Relaxed structures: Pm-3m YAg(110) on Fddd TiSi2(111)

5 cells of YAg(110) on 4 of TiSi2(111), with [1-10] along [10-1]; the film is strained by +2.2% and −4.5% in the plane and +0.9% along its normal. The learned potential PET-MAD placed the film on the substrate, for up to three pairs of terminations. DFT then relaxed up to 6 Å on each side of the interface, with the rest of the substrate held and the rest of the film rigid, and the same atoms of each slab alone.

The interface (25 Ag, 64 Si, 32 Ti and 25 Y atoms), relaxed in r2SCAN+rVV10:
146
Lattice="1.1995 4.729 0 -17.8264 4.729 0 0 0 40.32" pbc="T T F"
Si -10.675 3.969 7.054
Si -5.919 3.969 7.054
Si -1.162 3.969 7.054
Si -14.232 8.698 7.054
Si -4.622 2.034 7.632
Si 0.135 2.034 7.632
Si -12.935 6.763 7.632
Si -8.179 6.763 7.632
Ti -13.008 4.309 7.977
Ti -8.252 4.309 7.977
Ti -3.495 4.309 7.977
Ti -16.565 9.038 7.977
Ti -2.32 1.538 8.777
Ti -15.39 6.267 8.777
Ti -10.633 6.267 8.777
Ti -5.877 6.267 8.777
Si -10.588 3.755 9.389
Si -5.832 3.755 9.389
Si -1.075 3.755 9.389
Si -14.145 8.484 9.389
Si 0.089 0.939 10.119
Si -12.981 5.668 10.119
Si -8.225 5.668 10.119
Si -3.468 5.668 10.119
Si -8.295 3.168 10.391
Si -3.538 3.168 10.391
Si -16.608 7.897 10.391
Si -11.852 7.897 10.391
Si -15.452 5.143 11.365
Si -10.696 5.143 11.365
Si -5.939 5.144 11.365
Si -1.183 5.144 11.365
Ti -5.882 2.582 11.675
Ti -1.125 2.582 11.675
Ti -14.195 7.311 11.675
Ti -9.439 7.311 11.675
Ti -13.028 4.511 12.582
Ti -8.272 4.511 12.582
Ti -3.515 4.511 12.582
Ti -16.585 9.24 12.582
Si -3.495 1.989 12.906
Si -16.564 6.718 12.906
Si -11.808 6.718 12.906
Si -7.052 6.718 12.906
Si -10.629 3.903 13.835
Si -5.873 3.903 13.835
Si -1.116 3.903 13.835
Si -14.186 8.632 13.835
Si -1.179 1.402 14.116
Si -14.248 6.131 14.116
Si -9.492 6.131 14.116
Si -4.736 6.131 14.116
Si -8.313 3.315 15.045
Si -3.557 3.315 15.045
Si -16.627 8.044 15.045
Si -11.87 8.044 15.045
Ti -16.606 5.522 15.369
Ti -11.85 5.522 15.369
Ti -7.093 5.522 15.369
Ti -2.337 5.522 15.369
Ti -5.923 2.724 16.287
Ti -1.179 2.719 16.293
Ti -14.244 7.43 16.281
Ti -9.489 7.441 16.293
Si -14.208 4.892 16.58
Si -9.452 4.905 16.6
Si -4.669 4.892 16.593
Si 0.06 4.894 16.555
Si -16.578 6.837 17.547
Si -7.056 6.873 17.521
Si -3.51 2.175 17.577
Si -11.842 6.835 17.566
Si -11.923 4.332 17.828
Si -15.454 9.053 17.798
Si -7.13 4.344 17.862
Si -2.381 4.375 17.881
Si -1.181 1.497 18.553
Si -4.76 6.27 18.574
Si -14.249 6.225 18.655
Si -9.503 6.199 18.713
Ti -9.536 3.685 19.078
Ti -13.116 8.455 19.11
Ti 0.039 3.721 19.163
Ti -4.737 3.79 19.26
Ti -7.093 5.829 19.892
Ti -3.466 1.123 19.99
Ti -16.608 5.527 20.001
Ti -11.835 5.503 20.094
Si -10.774 7.741 20.15
Si -15.435 7.761 20.283
Si -2.355 3.433 20.48
Si -7.504 3.475 20.842
Si -5.84 1.599 20.893
Si -0.96 1.566 20.913
Si -14.208 5.649 21.037
Si -9.316 5.228 21.092
Y 0.39 3.877 22.41
Y -13.603 7.991 22.567
Y -3.208 4.867 22.912
Y -6.734 5.826 22.865
Y -10.103 7.157 22.886
Ag -16.059 5.966 23.084
Ag -2.063 2.015 23.166
Ag -12.537 5.237 23.184
Ag -5.549 2.966 23.268
Ag -8.93 3.979 23.382
Ag -15.562 8.299 25.075
Ag -1.21 4.455 25.219
Ag -12.016 7.437 25.331
Y -0.087 1.646 25.459
Ag -4.867 5.42 25.489
Y -14.38 5.519 25.546
Ag -8.396 6.444 25.477
Y -3.653 2.573 25.616
Y -10.813 4.605 25.608
Y -7.204 3.539 25.664
Ag -1.881 2.159 28.097
Ag -5.446 3.104 28.097
Ag -9.012 4.05 28.097
Y 0.501 4.05 28.097
Ag -12.577 4.996 28.097
Y -3.064 4.996 28.097
Ag -16.142 5.942 28.097
Y -6.629 5.942 28.097
Y -10.195 6.888 28.097
Y -13.76 7.834 28.097
Y -0.098 1.683 30.64
Y -3.663 2.629 30.64
Y -7.229 3.575 30.64
Y -10.794 4.52 30.64
Y -14.359 5.466 30.64
Ag -1.279 4.522 30.808
Ag -4.844 5.467 30.808
Ag -8.41 6.413 30.808
Ag -11.975 7.359 30.808
Ag -15.54 8.305 30.808
Ag -1.882 2.157 32.968
Ag -5.447 3.103 32.968
Ag -9.012 4.049 32.968
Ag -12.577 4.995 32.968
Ag -16.143 5.94 32.968
Y 0.501 4.05 33.312
Y -3.064 4.996 33.312
Y -6.629 5.942 33.312
Y -10.194 6.888 33.312
Y -13.76 7.833 33.312

The strained slab of Pm-3m YAg(110) alone (25 Ag and 25 Y atoms), relaxed in r2SCAN+rVV10:
50
Lattice="1.1995 4.729 0 -17.8264 4.729 0 0 0 24" pbc="T T F"
Y 0.559 4.016 6.756
Y -3.006 4.962 6.754
Y -6.571 5.908 6.755
Y -10.137 6.854 6.756
Y -13.702 7.799 6.756
Ag -5.388 3.071 7.149
Ag -1.823 2.125 7.15
Ag -8.953 4.016 7.15
Ag -12.519 4.961 7.151
Ag -16.084 5.907 7.151
Ag -1.224 4.49 9.265
Ag -4.788 5.435 9.264
Ag -8.353 6.38 9.266
Ag -11.919 7.326 9.266
Ag -15.484 8.272 9.266
Y -0.041 1.652 9.482
Y -3.606 2.598 9.482
Y -7.17 3.543 9.482
Y -10.736 4.489 9.482
Y -14.301 5.435 9.482
Ag -1.825 2.126 11.997
Ag -5.391 3.072 11.997
Ag -8.956 4.017 11.997
Y 0.557 4.017 11.997
Ag -12.521 4.963 11.997
Y -3.008 4.963 11.997
Ag -16.087 5.909 11.997
Y -6.574 5.909 11.997
Y -10.139 6.855 11.997
Y -13.704 7.801 11.997
Y -0.042 1.65 14.541
Y -3.608 2.596 14.541
Y -7.173 3.542 14.541
Y -10.738 4.487 14.541
Y -14.303 5.433 14.541
Ag -1.224 4.489 14.709
Ag -4.789 5.434 14.709
Ag -8.354 6.38 14.709
Ag -11.919 7.326 14.709
Ag -15.485 8.272 14.709
Ag -1.826 2.124 16.869
Ag -5.391 3.07 16.869
Ag -8.957 4.016 16.869
Ag -12.522 4.962 16.869
Ag -16.087 5.907 16.869
Y 0.557 4.017 17.213
Y -3.008 4.963 17.213
Y -6.574 5.909 17.213
Y -10.139 6.855 17.213
Y -13.704 7.8 17.213
